Relaxed structures from a DFT study of interstitial H in amorphous In-Ga-Zn oxide (In:Ga:Zn = 10:1:1)

They can include metastable forms and reference structures, such as a clean host or a free molecule. Learned potentials proposed many of the starting structures, and made any amorphous part.

A periodic cell (Ga6HIn60O105Zn6, charge +1), relaxed in HSE06:
178
Lattice="13.3139 0 0 0 13.3139 0 0 0 13.3139" pbc="T T T"
O 1.809 7.76 0.04
O 12.507 2.276 0.107
O 2.409 4.88 0.096
In 6.284 3.327 0.233
Zn 10.813 5.74 0.21
In 6.234 6.696 0.238
In 13.006 7.883 0.154
O 8.654 10.682 0.193
O 1.931 2.383 0.52
In 6.731 9.649 0.542
O 12.706 5.718 0.81
In 10.258 9.609 0.763
O 4.846 8.463 0.891
In 2.952 9.614 0.916
O 6.171 11.661 0.852
In 8.18 12.629 0.945
O 10.041 0.258 0.994
In 13.025 11.464 1.044
O 4.683 2.278 1.072
O 4.855 5.463 1.225
In 3.011 6.524 1.342
In 0.507 1.184 1.352
O 9.603 3.182 1.682
Ga 8.487 4.72 1.658
In 3.033 3.516 1.914
O 1.372 10.668 1.854
O 10 5.811 1.998
O 11.402 10.789 2.184
O 6.978 3.624 2.258
O 7.435 6.279 2.276
O 12.737 8.063 2.335
O 6.943 0.45 2.368
O 12.842 13.122 2.413
O 2.737 8.211 2.585
In 5.279 12.192 2.611
O 9.502 9.054 2.708
O 6.655 9.362 2.699
O 3.797 10.707 2.726
O 2.166 5.242 2.762
In 11.935 5.846 2.935
In 10.806 12.792 2.929
In 5.677 2.048 2.992
O 12.079 3.627 3.192
In 5.87 5.243 3.226
O 8.862 11.939 3.212
O 4.249 0.517 3.33
O 1.587 2.006 3.288
Ga 10.351 2.918 3.323
In 4.779 8.699 3.295
O 4.361 3.673 3.538
In 8.749 7.243 3.477
Ga 2.091 10.889 3.544
In 11.43 9.174 3.596
In 1.1 7.882 3.812
O 10.014 1.226 3.995
O 4.656 6.724 3.99
In 7.962 10.227 4.046
Ga 2.714 0.84 4.194
In 7.855 0.162 4.32
O 10.66 7.104 4.268
O 13.211 6.339 4.45
O 6.384 11.803 4.385
O 1.87 12.521 4.447
In 0.2 3.075 4.594
O 9.585 3.965 4.645
In 3.206 5.367 4.624
O 1.111 9.81 4.682
O 6.702 1.919 4.835
O 11.472 12.372 4.933
O 6.859 5.278 5.07
O 8.223 8.451 5.173
O 4.45 9.596 5.17
Zn 7.767 3.607 5.274
O 1.706 4.215 5.455
O 2.19 7.105 5.496
In 0.075 12.688 5.466
O 11.622 9.38 5.631
O 12.961 1.412 5.821
O 3.257 1.373 5.931
In 10.593 0.636 6.063
O 12.455 4.142 6.137
In 5.382 11.211 6.15
Ga 10.634 4.197 6.173
O 8.647 13.297 6.24
O 4.436 3.992 6.349
In 10.72 7.582 6.284
In 0.547 5.843 6.394
In 3.3 8.599 6.542
In 5.463 1.987 6.572
H 3.038 0.722 6.656
O 7.279 10.54 6.734
Zn 2.741 3.305 6.826
In 5.832 5.43 6.909
O 10.052 5.717 6.949
In 13.202 9.619 6.921
O 10.268 2.599 7.063
O 5.78 13.158 7.094
O 7.079 3.326 7.161
In 7.556 8.549 7.246
O 0.37 11.688 7.27
O 4.421 7.074 7.369
O 12.637 7.373 7.37
In 12.604 2.29 7.818
O 1.728 9.27 7.755
O 4.202 10.509 7.753
O 7.28 6.519 7.945
O 9.55 8.265 7.922
In 7.77 12.326 7.853
O 11.457 0.366 7.973
O 1.391 2.838 8.026
O 1.808 5.784 8.087
O 2.814 13.198 8.189
In 8.588 2.706 8.395
O 4.546 1.898 8.508
In 2.285 11.192 8.469
In 9.248 6.156 8.796
O 12.43 4.064 8.886
Ga 3.367 6.56 8.867
Zn 12.939 12.636 8.892
O 12.061 9.656 8.968
Zn 10.095 9.802 8.995
O 9.232 11.513 9.142
In 4.814 13.131 9.059
O 8.518 0.809 9.234
O 4.904 5.337 9.18
O 6.731 8.793 9.244
In 2.197 1.52 9.388
In 12.395 7.598 9.425
O 6.497 11.839 9.495
Zn 10.287 13.186 9.526
O 0.088 1.154 9.637
O 9.528 4.145 9.58
In 1.125 4.49 9.581
In 5.131 10.015 9.701
In 5.034 3.343 9.837
O 3.818 8.281 9.847
In 6.146 6.928 9.933
O 7.098 3.12 10.092
O 0.968 11.424 10.139
O 10.741 6.73 10.219
O 2.866 3.495 10.308
O 3.871 11.626 10.312
In 11.394 3.843 10.634
O 2.366 6.243 10.55
O 8.066 6.296 10.646
O 11.736 12.345 10.623
O 9.622 9.575 10.934
In 12.582 10.412 10.93
In 7.401 1.166 10.995
In 8.078 10.974 10.972
O 5.332 0.725 11.075
O 0.127 8.32 11.083
O 2.28 0.842 11.296
O 10.86 1.806 11.259
O 13.287 4.424 11.342
In 2.269 8.258 11.288
In 8.343 4.296 11.397
In 12.668 0.754 11.564
In 9.305 7.696 11.638
In 3.6 5.056 11.748
O 6.182 10.262 11.728
O 5.226 6.39 11.752
In 2.252 12.105 11.756
O 4.876 3.354 11.984
O 7.681 12.753 12.095
In 5.432 12.169 12.171
O 2.533 10.105 12.294
O 10.265 4.337 12.356
In 3.683 1.545 12.624
O 8.025 2.382 12.598
O 12.301 10.003 13.001
O 0.432 12.901 12.982
O 7.758 7.998 13.071
O 10.817 7.728 13.165
O 3.728 12.789 13.179
In 10.207 2.138 13.293
In 0.453 4.076 13.264
O 7.59 4.976 13.271

A periodic cell (Ga6HIn60O105Zn6, charge +1), relaxed in r2SCAN:
178
Lattice="13.3139 0 0 0 13.3139 0 0 0 13.3139" pbc="T T T"
O 12.514 2.269 0.015
O 8.692 10.7 0.104
In 6.244 3.39 0.224
Zn 10.825 5.689 0.164
In 6.268 6.686 0.17
O 1.802 7.821 0.216
In 12.99 7.84 0.155
O 1.913 2.465 0.511
In 6.795 9.599 0.553
In 10.326 9.65 0.679
O 12.709 5.685 0.795
O 4.874 8.438 0.928
O 6.183 11.58 0.869
O 10.093 0.234 0.977
In 8.214 12.623 0.955
O 4.668 2.31 1.076
In 2.944 9.63 1.134
In 13.138 11.464 1.084
O 4.934 5.401 1.165
In 3.094 6.493 1.339
In 0.498 1.242 1.366
O 9.635 3.144 1.633
Ga 8.501 4.668 1.625
O 10.001 5.777 1.938
In 3.022 3.46 2.006
O 7.019 3.568 2.243
O 7.427 6.231 2.232
O 1.329 10.609 2.151
O 11.448 10.826 2.166
O 6.966 0.411 2.331
O 12.813 8.091 2.327
O 12.908 13.144 2.449
O 9.539 9.079 2.597
In 5.299 12.191 2.601
O 2.831 8.145 2.68
O 6.808 9.243 2.716
O 2.203 5.227 2.757
In 11.941 5.783 2.891
O 3.867 10.67 2.89
In 10.879 12.773 2.934
In 5.683 2.007 2.96
O 12.12 3.54 3.113
In 5.898 5.181 3.234
O 8.914 11.889 3.192
O 4.23 0.49 3.268
O 1.636 2.034 3.283
Ga 10.388 2.848 3.263
In 8.798 7.262 3.296
In 4.913 8.613 3.299
In 11.444 9.176 3.519
O 4.405 3.635 3.598
Ga 2.191 10.966 3.728
In 1.118 7.88 3.802
O 10.012 1.176 3.98
O 4.711 6.673 3.98
O 10.701 7.097 4.148
In 8.017 10.208 4.111
In 7.912 0.097 4.291
Ga 2.8 0.932 4.282
O 13.26 6.276 4.351
O 6.403 11.765 4.382
O 9.585 3.908 4.549
In 0.214 3.077 4.589
O 1.954 12.589 4.595
In 3.185 5.402 4.669
O 6.716 1.782 4.79
O 1.542 9.724 4.953
O 11.558 12.372 4.956
O 6.917 5.066 5.057
Zn 7.81 3.392 5.151
O 8.426 8.383 5.169
O 4.825 9.319 5.279
O 1.617 4.265 5.52
O 11.581 9.467 5.538
O 2.123 7.077 5.564
In 0.143 12.683 5.617
O 3.482 1.683 5.792
O 13.018 1.414 5.852
In 10.604 0.593 6.067
O 12.371 4.127 6.082
Ga 10.56 4.18 6.118
In 10.497 7.67 6.145
In 5.421 11.13 6.166
O 8.655 13.238 6.249
In 3.149 8.76 6.332
In 0.359 5.866 6.37
In 5.442 1.638 6.514
O 4.079 4.764 6.498
Zn 2.83 3.279 6.722
O 7.383 10.507 6.659
O 9.955 5.718 6.827
O 10.205 2.562 7
In 6.066 5.056 6.965
In 13.06 9.54 6.992
O 6.989 3.078 7.09
O 12.382 7.43 7.181
In 7.501 8.507 7.184
O 5.812 12.998 7.16
H 3.834 6.298 7.354
O 0.402 11.545 7.363
O 4.103 10.433 7.674
In 12.626 2.25 7.806
O 7.323 6.495 7.81
O 3.912 7.206 7.758
O 9.48 8.268 7.948
O 1.609 8.971 7.868
In 7.835 12.25 7.9
O 11.489 0.309 7.971
O 1.447 2.907 8.004
In 8.579 2.621 8.368
O 4.461 1.834 8.461
O 1.01 6.27 8.457
O 2.788 12.964 8.458
In 9.311 6.147 8.736
In 2.283 10.931 8.692
O 12.4 4.024 8.823
Ga 2.495 7.479 8.928
Zn 12.995 12.574 8.946
O 5.321 5.067 9.014
O 12.082 9.533 8.99
Zn 10.125 9.729 9.019
O 6.519 8.683 9.113
In 4.797 13.068 9.127
O 8.543 0.714 9.215
O 9.281 11.448 9.227
In 2.24 1.481 9.293
In 12.557 7.402 9.35
O 9.52 4.119 9.5
In 1.101 4.46 9.53
O 6.509 11.766 9.505
O 0.123 1.126 9.589
Zn 10.334 13.194 9.57
In 5.067 3.218 9.838
In 6.171 6.763 9.783
In 5.159 10.024 9.813
O 3.231 9.032 9.885
O 7.162 3.016 10.044
O 10.831 6.625 10.176
O 2.891 3.651 10.252
O 0.947 11.342 10.278
In 11.38 3.861 10.584
O 8.113 6.284 10.583
O 2.405 6.594 10.593
O 3.996 11.641 10.585
O 11.761 12.342 10.649
O 5.343 0.785 11.046
In 7.439 1.132 11
O 9.8 9.543 11.008
In 12.473 10.337 10.962
In 8.196 10.944 11.1
O 10.847 1.77 11.167
O 0.038 8.286 11.184
O 2.246 0.955 11.29
In 8.342 4.26 11.341
O 13.279 4.476 11.295
In 12.717 0.788 11.559
In 3.601 5.183 11.602
O 5.22 6.521 11.648
In 9.394 7.619 11.61
In 2.144 8.494 11.572
O 6.272 10.209 11.754
In 2.249 12.21 11.829
O 4.871 3.421 11.954
O 7.656 12.748 12.132
In 5.437 12.169 12.213
O 10.264 4.305 12.314
In 3.686 1.627 12.612
O 8.028 2.379 12.598
O 2.347 10.294 12.63
O 0.477 12.945 13.032
O 7.843 7.966 13.061
O 12.313 10.018 13.06
In 10.213 2.106 13.231
In 0.517 4.103 13.207
O 7.621 4.977 13.219
O 10.842 7.682 13.178
O 3.765 12.904 13.245
O 2.44 4.982 13.3

A periodic cell (Ga6HIn60O105Zn6, charge +1), relaxed in HSE06:
178
Lattice="13.3139 0 0 0 13.3139 0 0 0 13.3139" pbc="T T T"
O 12.519 2.282 0.014
O 8.687 10.696 0.133
In 6.216 3.425 0.225
Zn 10.838 5.701 0.168
In 6.249 6.696 0.154
O 1.788 7.829 0.206
In 12.985 7.857 0.166
O 1.911 2.484 0.54
In 6.782 9.611 0.544
In 10.325 9.663 0.689
O 12.719 5.698 0.801
O 4.874 8.46 0.908
O 6.181 11.596 0.868
O 10.069 0.244 0.991
In 8.21 12.619 0.952
O 4.67 2.316 1.085
In 2.941 9.619 1.119
In 13.132 11.469 1.079
O 4.941 5.427 1.16
In 0.49 1.243 1.334
In 3.072 6.463 1.325
O 9.643 3.153 1.65
Ga 8.499 4.669 1.625
O 10.015 5.77 1.943
In 3.014 3.397 2.076
O 1.343 10.636 2.119
O 7.009 3.567 2.227
O 11.448 10.83 2.169
O 7.451 6.214 2.268
O 12.818 8.128 2.326
O 6.977 0.386 2.353
O 12.886 13.158 2.401
O 9.549 9.065 2.598
In 5.314 12.173 2.618
O 2.827 8.124 2.65
O 6.781 9.26 2.699
O 2.238 5.193 2.752
In 11.941 5.77 2.898
O 3.863 10.672 2.861
In 10.876 12.777 2.938
In 5.708 1.994 2.959
O 12.116 3.546 3.15
In 5.898 5.175 3.234
O 8.927 11.88 3.218
O 4.25 0.48 3.276
O 1.646 2.023 3.313
Ga 10.384 2.853 3.284
In 8.822 7.251 3.304
In 4.9 8.609 3.282
In 11.444 9.177 3.52
O 4.434 3.617 3.603
Ga 2.195 10.97 3.704
In 1.122 7.896 3.785
O 10.018 1.175 3.988
O 4.713 6.67 3.959
In 8.019 10.187 4.069
O 10.71 7.098 4.158
In 7.91 0.069 4.307
Ga 2.822 0.919 4.296
O 13.274 6.288 4.322
O 6.413 11.737 4.393
In 0.218 3.084 4.609
O 9.586 3.9 4.576
O 1.947 12.588 4.586
In 3.188 5.422 4.67
O 6.723 1.756 4.8
O 1.547 9.722 4.912
O 11.581 12.415 4.953
O 6.888 5.035 5.064
Zn 7.807 3.378 5.169
O 8.419 8.395 5.155
O 4.77 9.34 5.243
O 1.617 4.283 5.516
O 2.112 7.087 5.546
O 11.593 9.462 5.53
In 0.153 12.701 5.626
O 3.506 1.681 5.801
O 13.056 1.426 5.872
In 10.59 0.595 6.073
Ga 10.568 4.175 6.141
O 12.376 4.152 6.085
In 10.506 7.671 6.148
In 5.424 11.103 6.171
In 0.357 5.889 6.348
In 3.128 8.767 6.32
O 8.665 13.2 6.253
In 5.454 1.617 6.528
O 4.072 4.792 6.496
Zn 2.833 3.287 6.71
O 7.351 10.481 6.705
O 9.982 5.724 6.845
O 10.178 2.556 6.999
In 6.061 5.046 6.965
In 13.042 9.553 7.006
O 6.982 3.063 7.106
O 12.39 7.447 7.179
In 7.51 8.493 7.195
O 5.809 12.98 7.164
H 3.812 6.306 7.339
O 0.399 11.548 7.351
O 3.872 7.212 7.739
O 4.088 10.428 7.654
In 12.656 2.215 7.821
O 7.333 6.487 7.801
O 9.482 8.27 7.932
O 1.595 8.983 7.851
In 7.822 12.234 7.897
O 11.503 0.317 7.96
O 1.462 2.885 8.012
In 8.573 2.628 8.387
O 4.483 1.821 8.486
O 0.979 6.268 8.473
O 2.804 12.955 8.479
In 9.318 6.146 8.741
In 2.297 10.926 8.69
O 12.393 3.958 8.843
Ga 2.478 7.493 8.92
Zn 13.012 12.569 8.949
O 5.346 5.057 9.002
O 12.078 9.544 9.003
Zn 10.116 9.72 9.035
O 6.471 8.653 9.104
In 4.812 13.063 9.141
O 8.541 0.725 9.227
O 9.27 11.45 9.213
In 2.257 1.47 9.296
In 12.55 7.418 9.349
O 9.524 4.118 9.514
In 1.081 4.444 9.517
O 6.509 11.744 9.499
Zn 10.329 13.16 9.531
O 0.141 1.108 9.611
In 5.074 3.224 9.841
In 6.185 6.741 9.782
In 5.152 10.016 9.817
O 3.206 9.062 9.873
O 7.165 3.025 10.067
O 2.896 3.696 10.217
O 10.818 6.676 10.16
O 0.967 11.349 10.274
In 11.378 3.822 10.601
O 8.122 6.28 10.584
O 2.42 6.637 10.588
O 4.015 11.641 10.59
O 11.765 12.329 10.634
O 5.38 0.763 11.049
In 7.453 1.143 11.017
O 9.708 9.537 10.992
In 12.517 10.348 10.962
In 8.165 10.959 11.081
O 10.849 1.769 11.209
O 0.037 8.305 11.179
O 2.298 0.964 11.284
O 13.275 4.452 11.287
In 8.348 4.264 11.354
In 12.691 0.77 11.557
In 3.584 5.192 11.575
O 5.229 6.482 11.632
In 9.369 7.629 11.619
In 2.136 8.508 11.567
O 6.264 10.225 11.754
In 2.269 12.218 11.822
O 4.852 3.409 11.951
O 7.674 12.748 12.13
In 5.441 12.177 12.214
O 10.266 4.319 12.313
In 3.696 1.631 12.63
O 8.027 2.395 12.606
O 2.362 10.299 12.619
O 0.472 12.946 13.01
O 7.811 7.967 13.059
O 12.303 10.037 13.052
In 0.523 4.116 13.199
O 7.613 4.984 13.224
O 10.835 7.704 13.169
O 3.77 12.914 13.228
In 10.203 2.11 13.253
O 2.42 5.013 13.253

A periodic cell (Ga6HIn60O105Zn6, charge +1), relaxed in r2SCAN:
178
Lattice="13.3139 0 0 0 13.3139 0 0 0 13.3139" pbc="T T T"
O 12.495 2.224 0.07
O 2.402 4.862 0.137
Zn 10.837 5.716 0.147
O 1.853 7.753 0.071
In 13.044 7.86 0.114
O 8.708 10.72 0.113
In 6.297 3.317 0.243
In 6.276 6.72 0.243
O 1.914 2.379 0.518
In 6.837 9.631 0.595
In 10.345 9.66 0.664
O 12.718 5.686 0.789
O 6.208 11.608 0.878
In 8.191 12.637 0.948
O 10.069 0.245 0.998
O 4.954 8.485 0.959
In 3.01 9.598 0.966
O 4.67 2.307 1.076
In 13.088 11.471 1.061
O 4.865 5.474 1.194
In 0.508 1.176 1.387
In 2.996 6.486 1.379
O 9.603 3.172 1.637
Ga 8.499 4.708 1.651
O 9.989 5.837 1.913
O 1.409 10.642 1.895
In 2.985 3.467 1.991
O 11.449 10.84 2.159
O 6.956 0.46 2.337
O 6.997 3.62 2.286
O 7.42 6.252 2.29
O 12.803 8.063 2.297
O 12.883 13.123 2.502
O 2.806 8.181 2.623
O 9.588 9.16 2.603
In 5.246 12.208 2.573
O 6.823 9.23 2.811
O 3.835 10.662 2.783
O 2.198 5.235 2.85
In 11.939 5.859 2.887
In 10.817 12.785 2.946
In 5.665 2.03 2.983
O 12.047 3.625 3.144
O 4.191 0.527 3.193
In 5.824 5.228 3.163
In 8.812 7.387 3.216
O 8.864 11.904 3.25
O 1.592 2.035 3.273
Ga 10.322 2.912 3.289
In 4.859 8.668 3.329
In 11.503 9.213 3.544
O 4.4 3.67 3.558
Ga 2.113 10.889 3.583
In 1.127 7.849 3.81
O 9.981 1.234 3.988
O 4.74 6.704 4.086
O 10.684 7.143 4.147
Ga 2.756 0.878 4.228
In 7.952 10.253 4.246
In 7.856 0.15 4.303
O 13.218 6.302 4.421
O 6.329 11.834 4.377
O 1.917 12.528 4.464
In 0.173 3.112 4.56
O 9.492 4.007 4.553
O 1.089 9.802 4.699
O 6.692 1.887 4.833
In 3.236 5.358 4.75
O 11.467 12.386 4.959
O 6.88 5.231 5.166
H 7.554 5.922 5.244
O 8.365 8.313 5.209
O 4.511 9.551 5.218
Zn 7.794 3.441 5.325
In 0.096 12.717 5.434
O 1.628 4.237 5.505
O 2.181 7.106 5.527
O 11.523 9.457 5.589
O 12.958 1.439 5.805
O 3.382 1.517 5.791
In 10.579 0.663 6.068
O 12.36 4.128 6.116
Ga 10.546 4.23 6.107
In 10.545 7.657 6.17
In 5.343 11.236 6.165
O 8.643 13.262 6.231
O 4.302 4.155 6.301
In 0.474 5.855 6.406
In 5.334 1.873 6.518
In 3.28 8.605 6.57
O 7.33 10.517 6.581
Zn 2.695 3.103 6.683
O 9.896 5.753 6.829
O 10.06 2.64 6.945
In 13.137 9.618 6.869
O 6.919 3.304 7.148
In 5.726 5.345 7.12
O 5.797 13.12 7.127
O 12.512 7.395 7.258
In 7.525 8.535 7.254
O 0.32 11.707 7.274
O 4.379 7.085 7.449
In 12.64 2.342 7.786
O 1.661 9.241 7.752
O 4.182 10.502 7.796
O 7.257 6.486 7.939
In 7.801 12.319 7.87
O 11.415 0.482 7.997
O 1.41 2.911 8.045
O 9.515 8.282 7.956
O 1.603 6.023 8.216
In 8.492 2.718 8.373
O 2.803 13.106 8.395
O 4.476 1.889 8.497
In 2.203 11.152 8.459
O 12.41 4.132 8.833
In 9.285 6.167 8.772
Ga 3.3 6.621 8.928
O 12.08 9.629 8.936
Zn 12.896 12.674 8.86
Zn 10.124 9.817 8.989
In 4.803 13.103 9.089
O 8.485 0.811 9.219
O 4.869 5.324 9.23
O 6.741 8.798 9.229
O 9.281 11.538 9.178
In 12.49 7.547 9.349
In 2.215 1.527 9.386
O 9.506 4.144 9.537
O 6.525 11.81 9.492
O 0.098 1.174 9.597
In 1.133 4.504 9.592
Zn 10.296 13.308 9.614
In 5.15 10.017 9.751
In 4.992 3.295 9.862
In 6.148 6.936 9.948
O 3.804 8.313 9.876
O 7.076 3.139 10.073
O 10.805 6.696 10.185
O 0.994 11.361 10.198
O 2.852 3.488 10.368
O 3.994 11.623 10.498
In 11.38 3.823 10.578
O 2.387 6.243 10.622
O 8.091 6.318 10.634
O 11.776 12.369 10.597
In 12.553 10.392 10.906
In 7.374 1.171 10.987
O 9.756 9.59 10.964
In 8.153 10.973 11.03
O 5.301 0.765 11.073
O 0.132 8.288 11.086
O 10.85 1.747 11.182
O 2.204 0.857 11.34
O 13.273 4.362 11.327
In 2.272 8.287 11.326
In 8.338 4.303 11.381
In 12.752 0.777 11.558
In 9.384 7.682 11.615
In 3.63 5.066 11.806
O 5.244 6.44 11.77
O 6.271 10.207 11.757
In 2.268 12.103 11.789
O 4.897 3.371 11.998
O 7.65 12.772 12.111
In 5.434 12.132 12.183
O 10.275 4.302 12.323
O 2.564 10.109 12.358
In 3.668 1.548 12.639
O 8.036 2.382 12.584
O 12.337 10.011 12.996
O 0.466 12.903 13.021
O 10.883 7.704 13.142
O 7.886 7.974 13.138
In 10.218 2.111 13.249
O 3.755 12.8 13.243
In 0.459 4.035 13.251
O 7.598 4.976 13.267

A periodic cell (Ga6HIn60O105Zn6, charge +1), relaxed in r2SCAN:
178
Lattice="13.3139 0 0 0 13.3139 0 0 0 13.3139" pbc="T T T"
O 12.511 2.195 0.056
O 2.411 4.863 0.144
Zn 10.841 5.707 0.123
O 1.852 7.762 0.088
In 13.043 7.858 0.097
O 8.705 10.726 0.111
In 6.312 3.307 0.251
In 6.291 6.708 0.271
O 1.919 2.381 0.526
In 6.841 9.622 0.599
In 10.346 9.663 0.648
O 12.722 5.688 0.766
O 6.197 11.594 0.894
O 10.071 0.237 0.994
O 4.971 8.461 0.997
In 3.028 9.579 1
In 8.188 12.632 0.959
O 4.68 2.293 1.079
In 13.087 11.465 1.067
O 4.875 5.461 1.22
In 0.519 1.164 1.393
In 3.006 6.482 1.389
O 9.631 3.177 1.589
Ga 8.513 4.702 1.663
O 9.996 5.852 1.884
O 1.416 10.642 1.892
In 3.013 3.465 1.991
O 11.443 10.851 2.155
O 6.953 0.447 2.347
O 7.014 3.605 2.284
O 7.424 6.24 2.307
O 12.802 8.06 2.289
O 12.895 13.12 2.529
O 9.592 9.159 2.582
In 5.246 12.197 2.593
O 2.813 8.163 2.653
O 6.838 9.222 2.827
O 3.835 10.651 2.809
O 2.208 5.224 2.857
In 11.931 5.87 2.867
In 10.813 12.799 2.945
In 5.681 2.027 2.996
O 12.077 3.626 3.095
O 4.21 0.522 3.226
Ga 10.338 2.936 3.245
In 5.847 5.202 3.205
In 8.815 7.392 3.21
O 8.865 11.904 3.249
O 1.606 2.036 3.273
In 4.876 8.652 3.353
In 11.501 9.218 3.531
O 4.412 3.653 3.57
Ga 2.104 10.889 3.586
In 1.109 7.849 3.812
O 9.981 1.27 3.968
O 4.769 6.692 4.121
O 10.693 7.163 4.138
Ga 2.761 0.881 4.236
In 7.845 0.134 4.311
In 7.959 10.255 4.262
O 9.503 4.118 4.415
O 13.218 6.27 4.409
O 6.329 11.819 4.395
In 0.176 3.134 4.531
O 1.925 12.527 4.473
O 1.04 9.815 4.678
In 3.218 5.382 4.755
O 6.712 1.877 4.856
O 11.44 12.441 4.974
O 6.923 5.162 5.193
O 8.382 8.322 5.219
O 4.524 9.54 5.24
H 7.605 5.846 5.258
Zn 7.89 3.369 5.401
In 0.082 12.742 5.388
O 1.588 4.261 5.527
O 2.158 7.124 5.537
O 11.486 9.502 5.574
O 3.379 1.528 5.802
O 13.01 1.462 5.794
In 10.534 0.737 6.048
Ga 10.485 4.277 6.018
O 12.29 4.078 6.117
In 10.51 7.701 6.158
In 5.348 11.226 6.191
O 8.655 13.205 6.218
O 4.256 4.222 6.286
In 0.45 5.877 6.416
In 5.327 1.853 6.528
In 3.272 8.615 6.586
O 7.332 10.511 6.605
O 9.659 2.72 6.681
Zn 2.704 3.127 6.666
O 9.881 5.786 6.803
In 13.103 9.648 6.849
In 5.722 5.344 7.115
O 5.805 13.116 7.144
O 6.797 3.308 7.208
O 12.486 7.421 7.222
In 7.516 8.531 7.272
O 0.26 11.755 7.269
O 4.359 7.091 7.462
In 12.731 2.42 7.745
O 1.632 9.284 7.711
O 4.169 10.514 7.819
O 7.259 6.48 7.946
In 7.825 12.319 7.889
O 11.329 0.715 7.987
O 9.507 8.304 7.971
O 1.465 2.975 8.068
O 1.53 6.116 8.269
In 8.414 2.748 8.389
O 2.802 13.1 8.405
O 4.45 1.881 8.515
In 2.169 11.165 8.468
Zn 12.79 12.769 8.748
O 12.437 4.192 8.821
In 9.311 6.172 8.764
Ga 3.29 6.652 8.949
O 12.087 9.626 8.929
Zn 10.13 9.843 8.999
In 4.809 13.091 9.097
O 8.456 0.839 9.227
O 4.858 5.335 9.24
O 6.721 8.787 9.243
O 9.325 11.592 9.207
In 12.532 7.539 9.322
In 2.243 1.536 9.381
O 0.122 1.189 9.521
O 9.52 4.131 9.511
O 6.546 11.799 9.501
In 1.163 4.536 9.624
Zn 10.3 0.108 9.68
In 5.14 10.014 9.776
In 4.989 3.305 9.858
O 3.763 8.339 9.873
In 6.17 6.915 9.956
O 7.067 3.167 10.105
O 10.83 6.709 10.166
O 1.083 11.24 10.273
O 2.865 3.481 10.401
In 11.397 3.798 10.544
O 4.023 11.647 10.524
O 11.853 12.402 10.515
O 2.399 6.244 10.649
O 8.12 6.311 10.63
In 12.57 10.405 10.884
In 7.351 1.18 11.001
O 9.747 9.605 10.967
In 8.146 10.989 11.033
O 5.283 0.778 11.074
O 10.889 1.707 11.148
O 0.135 8.276 11.091
O 2.131 0.86 11.349
O 13.296 4.258 11.326
In 2.269 8.314 11.345
In 8.364 4.305 11.39
In 12.865 0.797 11.522
In 9.394 7.691 11.604
In 3.656 5.076 11.825
O 5.263 6.453 11.785
O 6.273 10.208 11.77
In 2.288 12.086 11.819
O 4.91 3.374 12.008
O 7.63 12.782 12.127
In 5.431 12.134 12.205
O 10.308 4.282 12.292
O 2.692 10.102 12.387
In 3.651 1.569 12.622
O 8.061 2.377 12.58
O 12.337 10.021 12.98
O 0.478 12.888 13.036
O 10.888 7.705 13.128
O 7.894 7.969 13.14
In 10.247 2.086 13.223
O 3.752 12.836 13.246
In 0.468 4.026 13.266
O 7.614 4.971 13.272
